Relaxed structures: amorphous SiO2/HfO2 with an oxide layer of 50% Nd and 50% Rb

Each slab has the added oxide between SiO2 below and HfO2 above. Learned potentials melted, quenched and relaxed it. DFT then relaxed only its middle, for up to 12 steps.

A slab (Hf24Nd4O104Rb4Si24), relaxed in r2SCAN:
160
Lattice="10.5 0 0 0 10.5 0 0 0 29" pbc="T T F"
O 8.543 4.627 5.138
O 1.223 1.496 5.17
O 0.797 4.043 5.162
O 10.306 6.548 5.16
O 5.775 4.204 5.399
O 3.434 2.932 5.454
O 0.224 9.252 5.498
Si 10.056 5 5.643
Si 1.808 2.898 5.778
Si 1.114 0.074 5.951
Si 7.151 4.893 5.962
O 6.842 6.506 5.995
O 2.092 7.518 5.991
Si 0.482 7.724 6.043
O 2.669 10.062 6.004
O 4.549 8.046 6.301
Si 4.738 3.371 6.356
Si 3.081 8.616 6.638
Si 5.918 7.465 6.932
O 5.706 2.26 7.127
O 0.391 0.531 7.319
O 10.038 4.964 7.274
O 1.788 3.089 7.416
O 7.397 4.171 7.409
O 6.677 8.809 7.413
O 8.363 1.619 7.504
O 4.088 4.281 7.553
O 0.072 7.45 7.618
Si 7.131 2.637 7.894
Si 9.507 0.617 8.126
O 5.611 6.534 8.224
O 2.691 8.867 8.204
O 8.942 9.605 8.231
Si 2.647 4.184 8.288
O 1.87 5.605 8.278
Si 0.286 5.98 8.299
Si 7.537 9.067 8.759
O 7.766 7.585 9.405
O 6.982 2.608 9.51
Si 2.796 9.887 9.46
O 4.306 10.404 9.529
O 1.846 0.721 9.582
O 9.723 0.809 9.739
Si 6.272 6.952 9.696
O 10.21 5.655 9.761
O 6.913 10.116 9.812
O 2.953 3.978 9.868
O 0.268 2.978 10.092
O 5.469 8.189 10.343
O 6.55 5.669 10.638
Si 5.425 9.967 10.639
Si 1.095 1.625 10.697
O 2.382 8.96 10.713
Si 10.265 4.368 10.756
Si 6.826 2.137 11.067
Si 9.276 0.439 11.307
O 5.735 1.013 11.366
Si 2.511 3.877 11.41
O 2.28 2.305 11.649
O 8.896 4.498 11.588
O 8.249 1.634 11.697
O 1.041 4.621 11.771
Rb 0.128 7.548 11.755
O 0.27 0.878 11.895
Si 7.284 4.913 11.874
O 6.529 3.468 11.981
O 8.956 9.56 11.973
O 3.492 7.125 12.123
Si 3.187 8.742 12.126
O 4.581 9.575 12.093
O 3.502 4.523 12.508
O 7.289 5.771 13.217
Si 3.289 5.992 13.241
O 2.183 9.143 13.281
Rb 6.924 8.863 13.565
O 1.79 6.075 13.879
Nd 0.327 4.142 14.506
O 4.299 6.19 14.502
Nd 0.584 10.309 14.478
O 0.634 2.018 14.653
Rb 3.64 2.397 14.892
Rb 7.71 1.911 15.257
Nd 6.542 5.876 15.387
O 9.14 9.691 15.68
O 8.905 4.535 15.793
Nd 2.54 6.784 15.972
O 1.873 9.097 15.982
O 5.746 3.897 16.099
O 1.832 4.455 16.113
O 6.137 8.086 16.39
Hf 9.169 9.614 17.599
O 3.795 0.149 17.684
O 0.338 0.35 17.662
O 3.612 2.946 17.747
O 7.123 5.518 17.739
O 3.617 8.093 17.698
O 7.15 10.447 17.728
Hf 8.982 4.409 17.761
O 3.715 5.503 17.768
O 0.266 5.652 17.799
O 0.219 8.308 17.799
Hf 5.393 9.234 17.785
Hf 1.991 9.405 17.942
Hf 5.318 4.096 17.998
Hf 1.894 4.126 18.121
O 7.787 2.834 18.184
O 0.014 3.108 18.178
O 8.622 8.003 18.975
Hf 3.742 1.491 19.233
Hf 7.112 1.291 19.27
Hf 0.368 1.48 19.318
Hf 3.691 6.803 19.332
Hf 0.128 6.933 19.279
O 5.563 7.917 19.305
O 5.492 2.583 19.358
Hf 7.178 6.691 19.361
O 1.95 7.927 19.512
O 2.026 2.633 19.587
O 1.971 0.145 19.721
O 5.43 0.093 19.749
O 9.013 0.43 19.653
O 8.944 5.449 19.734
O 1.998 5.41 19.762
O 5.423 5.384 19.773
O 0.203 1.319 21.415
O 3.709 1.315 21.41
O 7.215 1.315 21.41
O 0.213 6.571 21.424
O 3.719 6.57 21.416
O 7.213 6.568 21.419
O 0.21 4.045 21.613
O 3.713 4.042 21.601
O 7.213 4.041 21.61
O 0.208 9.29 21.616
O 3.709 9.29 21.609
O 7.213 9.287 21.612
Hf 1.964 5.161 21.9
Hf 5.463 5.159 21.898
Hf 8.96 5.16 21.906
Hf 1.959 10.407 21.899
Hf 5.462 10.404 21.893
Hf 8.959 10.408 21.9
Hf 0.209 2.572 23
Hf 3.711 2.572 22.992
Hf 7.21 2.568 22.997
Hf 0.21 7.823 23.009
Hf 3.712 7.821 23.003
Hf 7.211 7.82 23.006
O 1.959 1.28 23.367
O 5.462 1.276 23.362
O 8.957 1.277 23.373
O 1.964 3.72 23.422
O 5.458 3.718 23.423
O 8.958 3.719 23.43
O 1.969 6.529 23.374
O 5.462 6.526 23.375
O 8.96 6.528 23.381
O 1.96 8.972 23.43
O 5.46 8.97 23.426
O 8.958 8.971 23.434

A slab (Hf24Nd4O104Rb4Si24), relaxed in r2SCAN:
160
Lattice="10.5 0 0 0 10.5 0 0 0 30" pbc="T T F"
O 5.078 5.465 5.531
O 4.267 8.167 5.477
O 4.216 2.88 5.606
O 3.462 0.288 5.72
O 9.48 2.924 5.918
O 1.594 2.156 6
O 6.843 3.628 5.97
O 1.657 8.867 6.117
Si 5.261 3.991 6.231
Si 5.203 6.975 6.157
Si 3.259 9.254 6.228
Si 3.172 1.799 6.277
O 6.788 7.422 6.259
O 10.28 0.239 6.353
O 8.656 5.58 6.44
Si 0.085 1.847 6.549
Si 8.335 3.964 6.545
O 9.494 8.159 6.489
Si 0.212 9.227 6.84
Si 8.275 7.118 6.921
O 4.516 6.729 7.596
O 4.916 3.97 7.843
O 3.715 9.208 7.798
O 3.427 1.845 7.888
O 8.313 3.641 8.125
O 0.013 2.103 8.15
O 8.092 7.309 8.541
O 0.502 9.185 8.458
Si 3.869 7.798 8.596
Si 4.4 2.756 8.816
Si 9.313 2.744 9.019
O 2.362 7.375 9.024
Rb 6.897 9.727 8.965
O 5.733 1.923 9.211
O 10.4 6.775 9.439
Si 0.949 8.017 9.557
O 8.324 1.656 9.754
O 10.198 3.742 9.918
Si 8.869 6.968 9.935
O 4.861 7.987 9.857
O 3.601 3.265 10.092
Si 6.856 2.014 10.425
O 8.239 5.663 10.591
O 8.748 8.284 10.866
O 7.059 3.422 11.149
O 0.784 8.624 11.059
O 6.33 0.837 11.398
Si 0.38 4.013 11.358
Si 4.641 7.959 11.505
Si 3.112 3.002 11.635
O 1.223 5.374 11.591
O 1.47 2.808 11.659
O 3.387 6.977 11.707
Si 8.024 4.59 11.791
O 4.348 9.546 11.819
Si 9.883 8.758 12.022
O 3.881 1.655 12.136
O 5.982 7.449 12.225
Si 4.999 0.464 12.32
O 9.489 4.008 12.257
O 3.427 4.359 12.44
Si 2.584 5.794 12.52
O 9.654 10.166 12.686
O 7.225 5.215 12.995
O 9.859 7.571 13.15
Si 6.346 6.504 13.559
O 5.569 0.285 13.781
O 2.197 6.29 13.949
O 5.071 6.042 14.33
Rb 2.044 9.337 14.424
Rb 0.78 3.874 14.46
O 7.497 7.26 14.461
Si 9.192 7.366 14.666
Nd 8.722 0.425 14.843
Si 5.225 10.31 15.373
O 9.743 6.102 15.465
O 9.188 8.728 15.536
O 4.811 8.773 15.542
O 9.164 2.417 15.568
O 4.022 0.826 15.767
O 3.176 3.948 15.916
Nd 3.387 6.189 16.03
O 6.711 10.449 16.027
Rb 7.352 4.428 16.115
O 0.088 0.434 16.317
O 1.036 7.763 16.604
Hf 3.612 2.383 16.95
O 0.267 4.214 16.925
Nd 6.946 8.203 16.863
Hf 10.235 2.351 17.298
O 5.486 2.972 17.348
O 5.337 6.444 17.284
Hf 0.152 6.059 17.517
Hf 0.175 9.315 17.489
O 1.789 2.199 17.85
O 8.716 9.264 18.091
O 2.149 6 18.227
O 8.721 6.34 18.195
O 8.647 2.864 18.429
O 1.851 9.829 18.49
O 3.984 1.597 19.045
O 10.398 1.066 19.241
Hf 5.594 2.959 19.232
Hf 5.12 6.298 19.162
O 6.631 7.982 19.249
O 6.586 4.818 19.252
O 0.188 7.96 19.315
O 4.106 8.136 19.325
O 6.585 1.137 19.392
O 4.083 4.5 19.386
O 0.089 4.896 19.492
Hf 2.03 1.205 19.664
Hf 8.583 4.779 19.727
Hf 8.661 8.14 19.808
Hf 2.178 8.339 19.924
Hf 8.51 1.346 19.952
Hf 2.05 4.821 19.988
Nd 5.481 9.782 20.359
O 2.283 2.937 20.681
O 8.111 9.919 20.714
O 8.061 3.066 20.797
O 8.299 6.438 20.795
O 2.678 6.523 20.784
O 2.866 10.06 20.759
O 1.323 1.262 22.384
O 6.573 1.259 22.384
O 1.323 4.76 22.386
O 6.571 4.761 22.386
O 1.323 8.261 22.383
O 6.573 8.257 22.383
O 3.851 1.261 22.585
O 9.103 1.258 22.584
O 3.851 4.764 22.584
O 9.101 4.755 22.585
O 3.852 8.261 22.582
O 9.102 8.258 22.581
Hf 2.74 3.012 22.868
Hf 7.99 3.006 22.87
Hf 2.74 6.513 22.869
Hf 7.991 6.507 22.868
Hf 2.74 10.01 22.869
Hf 7.991 10.009 22.868
Hf 0.079 1.256 23.971
Hf 5.326 1.259 23.971
Hf 0.077 4.755 23.971
Hf 5.325 4.761 23.972
Hf 0.076 8.257 23.97
Hf 5.328 8.259 23.97
O 1.374 3.008 24.342
O 6.621 3.008 24.34
O 1.375 6.511 24.342
O 6.625 6.512 24.343
O 1.374 10.008 24.342
O 6.623 10.012 24.34
O 4.18 3.013 24.397
O 9.433 3.006 24.396
O 4.183 6.513 24.395
O 9.434 6.507 24.393
O 4.182 10.009 24.395
O 9.433 10.007 24.395

A slab (Hf24Nd4O104Rb4Si24), relaxed in r2SCAN:
160
Lattice="10.5 0 0 0 10.5 0 0 0 30" pbc="T T F"
O 6.141 0.869 5.478
O 4.824 8.987 5.599
O 6.362 3.542 5.705
O 5.346 5.989 5.656
O 8.602 1.873 5.765
O 3.577 0.885 6.099
Si 7.016 2.098 6.105
Si 4.957 0.007 6.206
O 0.947 1.643 6.239
O 10.083 3.88 6.228
O 1.465 5.712 6.333
O 9.335 6.486 6.289
Si 5.143 7.518 6.266
Si 9.977 2.309 6.574
Si 5.979 4.816 6.635
O 6.708 7.78 6.746
Si 10.425 5.354 6.785
Si 2.174 0.802 6.919
O 1.809 9.721 6.891
O 3.753 7.246 7.129
Si 7.979 6.825 7.165
O 7.331 5.355 7.354
Si 2.366 6.455 7.483
O 6.782 2.084 7.718
O 5.356 10.391 7.804
O 5.014 4.557 7.915
O 1.222 7.476 8.029
O 9.706 1.882 8.12
Si 1.21 9.049 8.238
O 10.347 5.186 8.4
O 2.41 1.189 8.515
O 8.545 7.534 8.484
O 10.334 9.829 8.514
Si 6.513 0.741 8.575
O 2.702 5.34 8.61
O 7.905 10.429 8.594
Si 9.359 0.531 8.955
Si 4.13 4.897 9.231
O 4.781 6.423 9.545
O 2.112 9.43 9.583
Si 2.466 0.464 10.011
Si 10.313 4.982 9.971
Si 8.447 7.116 10.039
O 6.091 0.853 10.118
O 0.039 3.443 10.34
O 8.831 5.557 10.371
O 9.389 1.032 10.471
O 6.986 7.278 10.614
O 4.015 4.286 10.72
O 0.879 5.955 10.669
Si 5.409 7.251 10.752
O 5.006 8.816 10.809
O 9.338 8.143 10.854
O 3.782 0.496 11.004
O 1.417 1.274 10.96
Si 10.485 2.034 11.114
Si 5.303 10.373 11.149
O 5.104 6.41 12.101
Si 4.027 5.142 12.231
Si 1.098 6.295 12.24
O 2.676 6.031 12.468
O 0.638 7.846 12.527
Si 9.545 8.283 12.457
O 6.187 10.389 12.537
O 10.071 2.34 12.604
O 8.987 9.809 12.72
Rb 7.434 4.836 12.955
O 0.221 5.254 13.087
O 4.458 4.179 13.373
O 8.675 7.41 13.477
Si 7.61 10.304 13.47
Rb 2.696 2.092 13.839
O 7.974 1.337 13.931
Si 9.453 2.072 14.087
O 0.091 1.202 14.797
O 9.192 3.474 14.788
Rb 4.528 8.39 14.773
O 7.32 9.386 14.758
Hf 10.44 5.134 15.046
O 0.347 7.119 15.107
O 1.591 4.297 15.648
Hf 8.658 7.877 15.564
O 8.572 5.844 15.702
O 1.958 9.812 15.888
O 9.856 9.233 16.454
Hf 0.403 0.45 16.576
Hf 1.271 8.059 16.59
Rb 6.84 0.835 17.011
O 3.067 7.188 17.046
O 7.202 7.668 17.03
Nd 3.116 4.844 17.203
O 9.402 1.577 17.405
Nd 7.285 5.119 17.432
O 5.26 3.945 17.712
O 0.054 6.911 17.729
O 1.421 1.421 18.081
O 8.901 4.061 18.63
O 1.588 9.036 18.603
O 1.722 4.084 18.711
O 5.218 9.329 18.737
Hf 10.392 2.628 18.771
O 5.088 6.708 18.984
Hf 3.569 7.947 19.021
Hf 6.819 7.96 19.001
O 8.747 8.884 19.111
O 7.669 6.233 19.471
Hf 0.088 7.783 19.493
O 2.166 6.794 19.841
O 6.937 0.919 20.042
Nd 5.148 3.298 19.995
O 10.024 1.19 20.088
O 3.979 1.289 20.115
Nd 1.791 0.256 20.253
Hf 8.711 4.888 20.518
Hf 1.61 5.007 20.549
Hf 8.629 10.333 20.524
Hf 5.26 10.369 20.52
O 10.284 6.224 20.651
O 3.548 9.101 20.818
O 10.472 3.687 20.877
O 6.891 8.943 20.942
O 7.098 3.791 21.009
O 3.305 4.003 21.025
O 10.469 9.208 21.006
O 1.698 5.047 22.64
O 5.192 5.05 22.638
O 8.7 5.047 22.636
O 1.697 10.296 22.634
O 5.192 10.299 22.634
O 8.7 10.297 22.632
O 1.701 2.52 22.829
O 5.2 2.524 22.828
O 8.701 2.522 22.83
O 1.703 7.769 22.83
O 5.2 7.773 22.829
O 8.702 7.771 22.824
Hf 3.45 3.641 23.122
Hf 6.951 3.639 23.12
Hf 10.452 3.639 23.122
Hf 3.45 8.89 23.121
Hf 6.952 8.889 23.116
Hf 10.453 8.888 23.117
Hf 1.7 1.052 24.219
Hf 5.199 1.055 24.219
Hf 8.701 1.051 24.217
Hf 1.701 6.303 24.223
Hf 5.2 6.306 24.221
Hf 8.702 6.305 24.217
O 3.451 2.205 24.648
O 6.95 2.203 24.647
O 10.451 2.202 24.649
O 3.449 5.014 24.594
O 6.95 5.014 24.588
O 10.451 5.011 24.592
O 6.953 7.455 24.644
O 10.45 7.454 24.646
O 3.448 10.263 24.59
O 6.95 10.263 24.584
O 10.45 10.26 24.587
O 3.453 7.456 24.651

A slab (Hf24Nd4O104Rb4Si24), relaxed in r2SCAN:
160
Lattice="10.5 0 0 0 10.5 0 0 0 29" pbc="T T F"
O 1.266 4.502 5.084
O 0.423 7.21 5.193
O 9.204 5.132 5.261
O 2.024 1.841 5.41
O 6.231 4.824 5.449
O 7.524 7.031 5.518
O 1.295 9.807 5.478
Si 0.225 5.643 5.649
O 9.134 9.117 5.633
O 6.347 9.361 5.599
O 3.734 3.728 5.793
Si 2.143 3.384 5.913
Si 7.704 5.474 5.856
Si 0.193 8.676 5.918
O 3.873 10.435 6.002
Si 2.305 0.413 6.143
Si 7.675 8.526 6.08
Si 4.957 4.532 6.478
Si 5.14 9.681 6.675
O 4.251 5.845 7.116
O 0.579 5.734 7.243
O 7.866 5.01 7.404
O 4.654 8.32 7.414
O 1.551 3.405 7.455
O 0.396 8.59 7.51
O 2.048 0.667 7.727
O 5.615 3.677 7.695
O 7.579 8.41 7.705
O 5.914 10.472 7.876
O 7.849 2.363 8.144
Si 7.139 3.821 8.224
Si 4.088 7.032 8.204
Si 1.022 4.642 8.367
O 2.556 7.418 8.554
Si 7.001 9.549 8.699
O 10.371 1.41 8.896
Si 1.189 8.236 8.858
O 8.323 10.435 8.854
Si 1.308 0.697 9.153
Si 8.768 1.424 9.171
O 10.203 4.632 9.345
O 2.219 4.917 9.442
O 4.908 6.615 9.496
O 0.19 7.285 9.741
O 1.368 9.627 9.657
O 7.094 4.291 9.775
O 6.473 9.036 10.099
O 2.153 1.527 10.237
Rb 4.991 2.125 10.334
Si 10.145 5.902 10.39
O 8.488 1.712 10.733
O 8.669 6.082 11.021
Si 2.206 4.997 11.085
Si 4.811 6.652 11.109
Si 7.407 4.973 11.233
O 0.756 5.597 11.561
O 6.057 5.799 11.643
O 3.399 5.97 11.558
O 2.482 3.581 11.746
O 4.741 8.122 11.705
Si 5.952 9.291 11.674
Si 1.863 2.038 11.819
O 0.245 2.132 11.891
O 9.743 10.074 11.882
O 5.347 0.193 11.954
Si 9.446 1.136 11.961
O 7.723 3.953 12.369
Rb 2.368 9.171 12.541
O 7.063 8.747 12.691
O 2.608 1.243 12.911
Nd 9.024 8.171 13.218
O 8.762 1.527 13.416
Rb 4.376 4.588 14.144
O 8.139 6.24 14.363
Rb 4.757 0.997 14.607
Nd 8.274 3.865 14.569
O 10.058 10.011 14.637
Si 9.145 0.832 14.857
O 3.121 6.74 15.231
O 0.027 7.377 15.268
O 7.688 0.328 15.385
O 2.7 9.515 15.362
O 6.379 3.254 15.618
O 1.955 3.934 15.552
O 9.791 2.041 15.713
Hf 0.886 9.144 15.945
O 10.047 4.881 15.956
Hf 1.493 5.832 15.96
Hf 8.724 6.544 16.259
Hf 3.731 8.222 16.573
O 7.971 8.451 16.555
Si 7.35 9.937 16.716
Hf 0.673 3.139 16.916
O 5.751 9.977 16.991
O 7.69 5.065 17.245
O 1.83 7.588 17.228
O 5.153 7.084 17.253
O 0.613 10.275 17.426
Hf 6.187 3.512 17.583
O 8.262 0.14 17.901
O 1.542 5.026 17.875
O 1.86 2.056 18.08
O 9.466 6.78 18.145
O 5.085 1.927 18.214
O 3.419 9.353 18.332
O 4.869 4.691 18.386
O 9.775 3.23 18.46
Hf 5.142 10.441 19.04
Hf 8.753 4.949 19.105
Hf 5.286 6.699 19.138
Hf 1.413 6.764 19.142
O 7.43 3.261 19.174
Hf 1.607 10.359 19.154
Hf 8.628 1.612 19.271
Nd 3.323 3.201 19.331
O 6.15 8.583 19.297
Nd 8.527 8.513 19.434
O 0.64 8.57 19.473
O 7.144 6.119 19.825
O 3.341 6.43 19.813
O 6.924 0.691 19.947
O 3.404 0.81 19.93
O 10.364 0.778 19.905
O 10.446 5.723 20.008
O 1.682 4.607 21.52
O 5.186 4.599 21.523
O 8.682 4.602 21.521
O 5.184 9.85 21.526
O 1.677 9.853 21.52
O 8.674 9.853 21.524
O 1.682 1.877 21.722
O 5.183 1.874 21.729
O 8.68 1.878 21.724
O 1.68 7.13 21.706
O 5.179 7.123 21.714
O 8.678 7.127 21.71
Hf 3.43 0.763 22.016
Hf 6.931 0.76 22.017
Hf 10.429 0.763 22.01
Hf 3.428 6.01 22.004
Hf 6.929 6.008 22.004
Hf 10.429 6.012 21.998
Hf 1.683 3.349 23.106
Hf 5.184 3.345 23.111
Hf 8.684 3.348 23.108
Hf 1.679 8.593 23.099
Hf 5.18 8.591 23.104
Hf 8.678 8.592 23.102
O 3.432 2.197 23.543
O 6.934 2.195 23.545
O 10.434 2.197 23.537
O 3.43 4.636 23.476
O 6.934 4.636 23.479
O 10.431 4.638 23.471
O 3.427 7.441 23.53
O 6.929 7.439 23.531
O 10.43 7.442 23.526
O 3.425 9.881 23.478
O 6.928 9.88 23.484
O 10.425 9.882 23.475

A slab (Hf24Nd4O104Rb4Si24), relaxed in r2SCAN:
160
Lattice="10.5 0 0 0 10.5 0 0 0 29" pbc="T T F"
O 4.432 2.27 5.066
O 1.666 3.479 5.183
O 6.175 0.134 5.351
O 9.395 3.806 5.41
O 7.003 2.709 5.484
O 8.606 9.774 5.735
Si 5.783 1.675 5.793
Si 3.135 2.977 5.799
O 7.207 5.324 6.026
O 6.801 7.912 6.008
Si 0.353 3.848 6.134
Si 7.929 3.869 6.137
O 0.163 8.031 6.058
Si 7.053 9.508 6.178
O 0.58 0.2 6.292
O 3.737 4.37 6.364
O 2.503 6.864 6.511
Si 10.016 9.482 6.475
O 2.725 1.775 6.805
O 0.433 5.36 6.751
Si 6.63 6.561 6.913
Si 0.928 6.899 6.964
Si 3.577 5.791 7.11
O 5.041 6.431 7.202
Si 1.262 1.297 7.294
O 0.365 2.667 7.281
O 5.627 1.62 7.428
O 8.175 3.65 7.723
O 6.676 9.743 7.751
O 9.646 9.429 8.043
O 7.392 6.573 8.358
Si 6.426 0.661 8.485
O 2.892 5.455 8.541
O 0.65 7.372 8.519
O 1.536 0.612 8.723
O 7.923 1.244 8.748
Si 8.062 2.823 9.09
Si 10.277 8.516 9.224
O 5.508 0.388 9.75
O 4.29 3.911 9.783
O 6.702 3.148 9.909
Si 7.722 6.936 9.94
Si 3.071 4.926 10.016
O 9.044 7.914 10.04
O 9.248 3.163 10.147
Si 1.571 0.149 10.277
O 0.801 9.22 10.26
O 8.339 5.562 10.615
O 1.884 4.02 10.684
O 3.109 0.136 10.836
Si 5.404 3.435 10.802
O 6.64 7.567 10.9
O 3.304 6.205 10.969
Si 4.676 0.515 11.12
O 0.674 1.03 11.287
Si 8.964 4.27 11.307
O 4.879 2.098 11.582
O 5.621 4.607 11.874
O 10.328 4.647 12.128
Si 1.355 4.065 12.217
O 5.378 10.251 12.322
O 7.963 3.672 12.458
Si 2.905 6.517 12.511
O 1.725 7.573 12.736
Rb 9.625 7.568 12.818
Si 0.525 1.226 12.906
O 1.334 2.684 13.061
O 2.325 5.044 13.082
Nd 6.238 8.146 13.099
Si 6.646 4.498 13.156
O 9.507 1.37 13.41
O 4.108 7.081 13.414
Nd 7.124 1.263 13.572
O 7.088 5.934 13.674
O 1.256 0.078 13.784
O 7.895 9.639 13.935
O 6.067 3.386 14.151
Nd 2.475 8.692 14.541
Rb 3.484 1.803 14.669
O 4.856 9.597 14.911
Rb 9.494 4.017 15.061
Rb 4.351 5.082 15.542
Nd 9.527 10.471 15.499
O 7.664 1.61 15.798
O 0.555 8.126 15.818
O 0.405 1.726 16.037
O 3.917 7.61 16.204
O 6.727 8.027 16.212
Si 5.218 8.654 16.155
O 5.491 3.581 17.62
O 9.132 6.048 17.591
Hf 0.419 7.267 17.607
Hf 7.441 2.158 17.746
O 9.253 3.312 17.705
O 2.243 3.394 17.728
O 2.163 6.102 17.727
O 4.95 9.177 17.669
O 9.076 0.743 17.791
O 2.415 0.886 17.832
O 5.642 1.097 17.909
Hf 0.513 2.11 17.907
Hf 7.534 7.331 18.017
O 5.62 6.431 18.069
O 9.421 8.541 18.181
Hf 3.958 2.33 18.267
Hf 3.706 7.496 18.324
O 1.808 8.557 18.381
O 7.207 8.908 19.246
O 7.386 3.657 19.338
Hf 9.198 4.707 19.264
Hf 2.086 4.783 19.326
Hf 5.691 4.816 19.306
Hf 5.603 10.163 19.349
Hf 8.971 10.096 19.383
Hf 2.302 10.171 19.398
O 0.433 3.575 19.552
O 0.403 0.601 19.677
O 3.925 3.682 19.698
O 0.377 6.163 19.702
O 7.41 0.908 19.782
O 3.786 6.152 19.837
O 7.523 6.159 19.762
O 3.929 8.924 19.802
O 3.938 0.988 19.863
O 2.152 5 21.472
O 5.651 5.003 21.47
O 9.161 5.002 21.472
O 9.161 10.25 21.472
O 2.154 10.25 21.471
O 5.655 10.254 21.471
O 2.153 2.278 21.667
O 5.65 2.281 21.664
O 9.15 2.279 21.669
O 2.149 7.528 21.671
O 5.649 7.53 21.668
O 9.147 7.527 21.67
Hf 0.402 1.165 21.955
Hf 3.901 1.167 21.955
Hf 7.399 1.169 21.956
Hf 0.399 6.415 21.958
Hf 3.899 6.418 21.956
Hf 7.398 6.417 21.958
Hf 2.153 3.752 23.056
Hf 5.65 3.753 23.055
Hf 9.154 3.752 23.056
Hf 2.151 9.003 23.057
Hf 5.65 9.003 23.056
Hf 9.151 9.002 23.057
O 0.403 5.046 23.431
O 3.9 5.048 23.429
O 7.402 5.046 23.427
O 0.402 10.296 23.429
O 3.9 10.298 23.427
O 7.402 10.297 23.426
O 0.402 2.606 23.479
O 3.902 2.606 23.481
O 7.398 2.607 23.48
O 0.398 7.855 23.481
O 3.901 7.857 23.482
O 7.396 7.856 23.484

A slab (Hf24Nd4O104Rb4Si24), relaxed in r2SCAN:
160
Lattice="10.5 0 0 0 10.5 0 0 0 30" pbc="T T F"
O 7.487 4.775 5.481
O 4.785 4.361 5.591
O 6.222 2.207 5.753
O 9.976 4.324 5.915
O 9.567 6.902 5.947
O 2.153 3.563 5.95
Si 6.265 3.812 6.04
O 0.274 1.742 6.24
Si 8.825 5.439 6.244
O 1.538 8.068 6.167
O 9.984 9.557 6.335
O 6.051 10.086 6.313
O 8.296 1.01 6.407
Si 0.625 3.317 6.485
Si 3.409 4.463 6.473
O 2.889 5.972 6.495
O 4.306 8.141 6.57
Si 6.728 1.001 6.737
Si 10.488 8.053 6.684
Si 9.77 0.587 6.828
Si 2.859 7.511 6.935
Si 5.507 8.925 7.317
O 6.395 3.799 7.66
O 8.242 5.737 7.731
O 6.797 7.999 7.755
O 0.604 3.731 8.039
O 3.838 4.085 8.007
O 0.049 7.833 8.336
O 9.853 0.628 8.435
O 6.477 1.127 8.365
Si 7.15 6.618 8.548
O 2.609 7.785 8.519
O 4.895 9.647 8.635
Si 5.287 4.387 8.669
O 5.663 5.964 8.736
Si 1.226 8.254 9.346
Si 5.754 0.21 9.534
O 1.348 9.861 9.617
Si 0.28 0.595 9.741
Si 0.727 3.615 9.696
O 8.079 7.055 9.832
O 5.422 3.414 9.928
O 0.992 2.015 10
O 1.994 4.47 10.318
O 7.066 10.062 10.294
O 9.794 4.063 10.358
O 0.393 7.63 10.642
O 4.696 0.617 10.694
O 9.699 0.31 10.907
Si 9.293 7.333 10.944
O 7.199 4.649 11.303
Si 5.796 3.815 11.445
Si 8.293 10.157 11.358
O 2.896 6.659 11.579
Rb 5.989 7.41 11.567
Si 8.848 4.479 11.684
Si 2.802 4.976 11.695
O 4.472 4.698 11.817
O 8.668 8.62 11.751
O 9.249 6.076 11.938
O 3.417 9.212 12.141
Si 4.051 0.282 12.213
O 6.012 2.556 12.403
O 7.85 0.533 12.623
O 3.039 1.326 12.809
Si 3.15 7.742 12.767
O 9.026 3.628 12.967
O 2.11 4.406 12.98
O 5.394 0.143 13.175
Si 6.569 1.306 13.314
Rb 10.498 1.419 13.477
O 4.473 7.299 13.701
O 2.148 7.453 14.043
Rb 10.496 5.397 14.641
Nd 2.932 2.928 14.708
O 6.93 1.756 14.769
Si 3.462 6.773 14.955
O 3.655 5.261 15.342
O 0.293 10.005 15.618
O 0.974 2.944 15.669
Rb 6.086 9.234 15.72
O 2.788 0.764 16.157
O 4.665 2.49 16.228
O 3.578 7.79 16.203
Nd 6.614 3.493 16.308
Hf 2.183 9.404 16.465
O 0.76 7.49 16.676
O 8.231 7.707 16.668
Hf 9.794 8.901 16.925
O 8.402 2.503 17.321
Nd 0.449 1.695 17.372
Hf 4.167 1.26 17.763
O 3.543 9.724 18.019
O 1.056 9.843 18.034
O 6.274 5.271 18.1
O 8.974 10.46 18.124
O 5.977 0.175 18.151
O 2.13 5.044 18.178
O 9.309 5.369 18.243
O 5.937 7.909 18.202
Hf 0.642 6.404 18.392
Nd 4.032 6.671 18.394
O 5.73 2.639 18.546
Hf 7.669 6.902 18.502
Hf 7.479 1.407 18.697
O 2.747 2.26 18.727
O 9.716 7.89 18.854
O 1.955 7.606 19.225
O 0.312 2.938 19.394
Hf 2.177 3.878 19.772
Hf 6.053 4.175 19.825
Hf 5.727 9.268 19.782
Hf 2.463 9.466 19.807
Hf 9.342 4.173 19.881
O 7.749 2.933 20.045
O 7.571 8.26 20.032
Hf 9.281 9.507 19.962
O 4.115 4.874 20.124
O 4.184 8.106 20.176
O 4.138 0.205 20.331
O 0.585 5.348 20.336
O 7.608 5.502 20.317
O 7.646 0.24 20.375
O 0.61 10.369 20.424
O 2.369 4.196 21.996
O 5.871 4.193 21.995
O 9.366 4.195 21.994
O 2.373 9.446 22
O 5.867 9.444 21.994
O 9.368 9.444 21.997
O 2.369 1.474 22.192
O 5.867 1.472 22.193
O 9.368 1.471 22.191
O 2.369 6.724 22.191
O 5.869 6.721 22.189
O 9.369 6.723 22.191
Hf 0.618 0.361 22.481
Hf 4.117 0.359 22.482
Hf 7.616 0.36 22.479
Hf 0.618 5.611 22.478
Hf 4.119 5.609 22.477
Hf 7.618 5.609 22.477
Hf 2.368 2.947 23.581
Hf 5.868 2.947 23.582
Hf 9.367 2.947 23.579
Hf 2.37 8.195 23.583
Hf 5.869 8.196 23.579
Hf 9.369 8.196 23.582
O 0.618 1.802 24.006
O 4.116 1.8 24.008
O 7.618 1.801 24.003
O 0.615 4.243 23.952
O 4.119 4.242 23.953
O 7.618 4.244 23.955
O 4.12 7.048 24.004
O 0.62 7.05 24.005
O 7.619 7.05 24.003
O 0.617 9.492 23.957
O 4.122 9.491 23.959
O 7.616 9.493 23.953
